Relaxed structures: Rh(001) on YAlO3(001) (orthorhombic perovskite structure)

The metal film is strained to fit the substrate, and the learned potential PET-MAD placed it. DFT then relaxed the substrate's upper half and the film's two nearest planes, with the rest of the film rigid.

The interface (16 Al, 48 O, 48 Rh and 16 Y atoms), relaxed in r2SCAN+rVV10:
128
Lattice="0 7.3621 0 -10.6209 0 0 0 0 28.4495" pbc="T T F"
O -6.248 0.128 5.5
O -0.938 0.128 5.5
O -6.248 3.552 5.5
O -0.938 3.552 5.5
O -7.957 5.521 6.019
O -2.647 5.521 6.019
Y -10.509 1.84 6.329
Y -5.199 1.84 6.329
Y -5.517 5.521 6.279
Y -0.207 5.521 6.279
O -8.163 1.84 6.543
O -2.853 1.84 6.543
Al -7.8 3.731 6.464
Al -2.49 3.731 6.464
Al -7.8 7.311 6.464
Al -2.489 7.311 6.464
O -9.481 3.955 7.418
O -4.17 3.955 7.418
O -9.481 7.088 7.418
O -4.17 7.088 7.418
O -6.877 3.965 8.01
O -1.567 3.965 8.01
O -6.878 7.078 8.011
O -1.567 7.078 8.011
O -5.444 1.84 8.546
O -0.134 1.84 8.546
Y -8.252 5.521 8.914
Y -2.941 5.521 8.914
Y -7.722 1.84 9.026
Y -2.412 1.84 9.026
Al -10.606 3.682 8.976
Al -5.295 3.682 8.976
Al -10.606 7.361 8.976
Al -5.296 7.361 8.976
O -10.483 5.521 9.398
O -5.172 5.521 9.398
O -9.064 0.323 10.051
O -3.753 0.323 10.051
O -9.064 3.358 10.051
O -3.753 3.358 10.051
O -6.407 0.325 10.545
O -1.101 0.324 10.52
O -6.407 3.356 10.545
O -1.101 3.357 10.52
O -7.825 5.522 11.149
O -2.541 5.522 11.154
Y -10.335 1.84 11.478
Y -5.066 1.841 11.541
Al -2.671 0.004 11.575
Al -7.964 3.689 11.616
Al -2.671 3.677 11.575
Y -5.602 5.522 11.63
Y -0.296 5.522 11.584
Al -7.963 7.354 11.616
O -2.804 1.841 11.988
O -8.088 1.841 12.051
O -9.57 3.984 12.531
O -9.57 7.059 12.531
O -4.249 3.994 12.602
O -4.249 7.05 12.602
O -1.573 3.974 13.13
O -1.573 7.07 13.131
O -6.893 3.996 13.216
O -6.893 7.048 13.216
O -5.441 1.841 13.808
O -0.23 1.841 13.765
Al -10.571 3.685 13.994
Al -10.571 7.36 13.994
Y -2.466 1.841 14.204
Al -5.257 3.686 14.166
Y -2.909 5.522 14.178
Al -5.257 7.359 14.167
Y -7.741 1.841 14.324
Y -8.172 5.522 14.428
O -0.005 5.522 14.506
O -5.195 5.522 14.608
O -9.13 0.208 15.047
O -9.129 3.475 15.046
O -3.625 3.49 15.049
O -3.624 0.193 15.05
Rh -0.697 5.514 16.478
Rh -6.245 0.364 16.814
Rh -6.247 3.324 16.821
Rh -5.114 5.525 16.792
Rh -2.828 4.074 16.885
Rh -2.824 6.971 16.885
Rh -9.844 0.056 17.004
Rh -9.837 3.624 17.004
Rh -4.137 1.841 17.069
Rh -1.246 1.843 17.081
Rh -7.887 5.525 17.177
Rh -8.145 1.838 17.287
Rh -4.537 3.691 18.93
Rh -1.056 3.739 18.871
Rh -1.057 7.307 18.871
Rh -4.537 7.354 18.929
Rh -9.947 1.841 19.032
Rh -9.86 5.523 18.978
Rh -6.285 1.841 19.071
Rh -8.078 3.684 19.054
Rh -6.282 5.523 19.132
Rh -2.797 5.522 19.071
Rh -8.079 7.36 19.055
Rh -2.765 1.842 19.174
Rh -9.863 0.001 21.019
Rh -6.323 0.001 21.019
Rh -2.783 0.001 21.019
Rh -8.093 1.842 21.019
Rh -4.553 1.842 21.019
Rh -1.012 1.842 21.019
Rh -9.863 3.682 21.019
Rh -6.323 3.682 21.019
Rh -2.783 3.682 21.019
Rh -8.093 5.523 21.019
Rh -4.553 5.523 21.019
Rh -1.012 5.523 21.019
Rh -8.093 0.001 22.913
Rh -4.553 0.001 22.913
Rh -1.012 0.001 22.913
Rh -9.863 1.842 22.913
Rh -6.323 1.842 22.913
Rh -2.783 1.842 22.913
Rh -8.093 3.682 22.913
Rh -4.553 3.682 22.913
Rh -1.012 3.682 22.913
Rh -9.863 5.523 22.913
Rh -6.323 5.523 22.913
Rh -2.783 5.523 22.913

The strained film alone (48 Rh atoms), relaxed in r2SCAN+rVV10:
48
Lattice="0 7.3621 0 -10.6209 0 0 0 0 28.4495" pbc="T T F"
Rh -6.162 0.411 16.923
Rh -3.994 1.845 16.918
Rh -6.164 3.274 16.922
Rh -2.924 4.099 16.92
Rh -5.095 5.523 16.92
Rh -2.925 6.952 16.921
Rh -0.869 5.523 17.026
Rh -9.864 0.008 17.096
Rh -8.216 1.842 17.057
Rh -1.255 1.844 17.08
Rh -9.865 3.677 17.099
Rh -7.854 5.523 17.082
Rh -4.552 0.001 18.966
Rh -1.049 0 18.985
Rh -9.882 1.841 19.021
Rh -8.059 3.684 18.989
Rh -4.55 3.682 18.965
Rh -1.049 3.682 18.99
Rh -9.848 5.523 19.017
Rh -8.057 7.361 18.989
Rh -6.314 1.842 19.073
Rh -2.792 1.841 19.15
Rh -6.312 5.522 19.148
Rh -2.792 5.523 19.077
Rh -9.863 0.001 21.019
Rh -6.323 0.001 21.019
Rh -2.783 0.001 21.019
Rh -8.093 1.842 21.019
Rh -4.553 1.842 21.019
Rh -1.012 1.842 21.019
Rh -9.863 3.682 21.019
Rh -6.323 3.682 21.019
Rh -2.783 3.682 21.019
Rh -8.093 5.523 21.019
Rh -4.553 5.523 21.019
Rh -1.012 5.523 21.019
Rh -8.093 0.001 22.913
Rh -4.553 0.001 22.913
Rh -1.012 0.001 22.913
Rh -9.863 1.842 22.913
Rh -6.323 1.842 22.913
Rh -2.783 1.842 22.913
Rh -8.093 3.682 22.913
Rh -4.553 3.682 22.913
Rh -1.012 3.682 22.913
Rh -9.863 5.523 22.913
Rh -6.323 5.523 22.913
Rh -2.783 5.523 22.913

The substrate's slab alone (16 Al, 48 O and 16 Y atoms), relaxed in r2SCAN+rVV10:
80
Lattice="0 7.3621 0 -10.6209 0 0 0 0 28.4495" pbc="T T F"
O -6.248 0.128 5.5
O -0.938 0.128 5.5
O -6.248 3.552 5.5
O -0.938 3.552 5.5
O -7.957 5.521 6.019
O -2.647 5.521 6.019
Y -10.509 1.84 6.329
Y -5.199 1.84 6.329
Y -5.517 5.521 6.278
Y -0.207 5.521 6.278
O -8.163 1.84 6.543
O -2.853 1.84 6.543
Al -7.8 3.731 6.464
Al -2.49 3.731 6.464
Al -7.8 7.311 6.464
Al -2.489 7.311 6.464
O -9.481 3.955 7.418
O -4.17 3.955 7.418
O -9.481 7.088 7.418
O -4.17 7.088 7.418
O -6.877 3.965 8.01
O -1.567 3.965 8.01
O -6.878 7.078 8.011
O -1.567 7.078 8.011
O -5.444 1.84 8.546
O -0.134 1.84 8.546
Y -8.252 5.521 8.914
Y -2.941 5.521 8.914
Y -7.722 1.84 9.026
Y -2.412 1.84 9.026
Al -10.606 3.682 8.976
Al -5.295 3.682 8.976
Al -10.606 7.361 8.976
Al -5.296 7.361 8.976
O -10.483 5.521 9.398
O -5.172 5.521 9.398
O -9.064 0.323 10.051
O -3.753 0.323 10.051
O -9.064 3.358 10.051
O -3.753 3.358 10.051
O -6.406 0.342 10.522
O -1.096 0.342 10.522
O -6.406 3.339 10.522
O -1.096 3.339 10.522
O -7.821 5.522 11.151
O -2.511 5.522 11.151
Y -10.375 1.84 11.54
Y -5.065 1.84 11.54
Al -7.949 0.001 11.582
Al -2.639 0.001 11.582
Al -7.949 3.68 11.582
Al -2.639 3.68 11.582
Y -5.595 5.522 11.642
Y -0.284 5.522 11.642
O -8.108 1.841 12.019
O -2.797 1.841 12.019
O -9.529 3.972 12.549
O -4.219 3.972 12.549
O -9.529 7.072 12.549
O -4.219 7.072 12.549
O -6.823 3.957 13.14
O -1.513 3.957 13.14
O -6.823 7.087 13.14
O -1.513 7.087 13.14
O -5.506 1.84 14.016
O -0.195 1.84 14.016
Al -10.453 3.734 14.095
Al -5.142 3.734 14.095
Al -10.453 7.309 14.095
Al -5.142 7.309 14.095
Y -7.851 1.84 14.232
Y -2.541 1.84 14.232
Y -8.168 5.522 14.279
Y -2.857 5.522 14.279
O -10.615 5.522 14.544
O -5.304 5.522 14.544
O -8.901 0.127 15.058
O -3.591 0.127 15.058
O -8.901 3.554 15.058
O -3.591 3.554 15.058

The strained film alone (48 Rh atoms), relaxed in r2SCAN+rVV10:
48
Lattice="0 7.3621 0 -10.6209 0 0 0 0 28.4495" pbc="T T F"
Rh -7.107 0.486 17.177
Rh -3.567 0.486 17.177
Rh -0.026 0.486 17.177
Rh -8.877 2.327 17.177
Rh -5.337 2.327 17.177
Rh -1.796 2.327 17.177
Rh -7.107 4.168 17.177
Rh -3.567 4.168 17.177
Rh -0.026 4.168 17.177
Rh -8.877 6.008 17.177
Rh -5.337 6.008 17.177
Rh -1.796 6.008 17.177
Rh -8.879 0.484 19.125
Rh -5.339 0.484 19.125
Rh -1.799 0.484 19.125
Rh -7.109 2.325 19.125
Rh -3.569 2.325 19.125
Rh -0.028 2.325 19.125
Rh -8.879 4.165 19.125
Rh -5.339 4.165 19.125
Rh -1.799 4.165 19.125
Rh -7.109 6.006 19.125
Rh -3.569 6.006 19.125
Rh -0.028 6.006 19.125
Rh -7.11 0.485 21.11
Rh -3.569 0.485 21.11
Rh -0.029 0.485 21.11
Rh -8.88 2.325 21.11
Rh -5.34 2.325 21.11
Rh -1.799 2.325 21.11
Rh -7.11 4.166 21.11
Rh -3.569 4.166 21.11
Rh -0.029 4.166 21.11
Rh -8.88 6.006 21.11
Rh -5.34 6.006 21.11
Rh -1.799 6.006 21.11
Rh -8.88 0.485 23.004
Rh -5.34 0.485 23.004
Rh -1.799 0.485 23.004
Rh -7.11 2.325 23.004
Rh -3.569 2.325 23.004
Rh -0.029 2.325 23.004
Rh -8.88 4.166 23.004
Rh -5.34 4.166 23.004
Rh -1.799 4.166 23.004
Rh -7.11 6.006 23.004
Rh -3.569 6.006 23.004
Rh -0.029 6.006 23.004
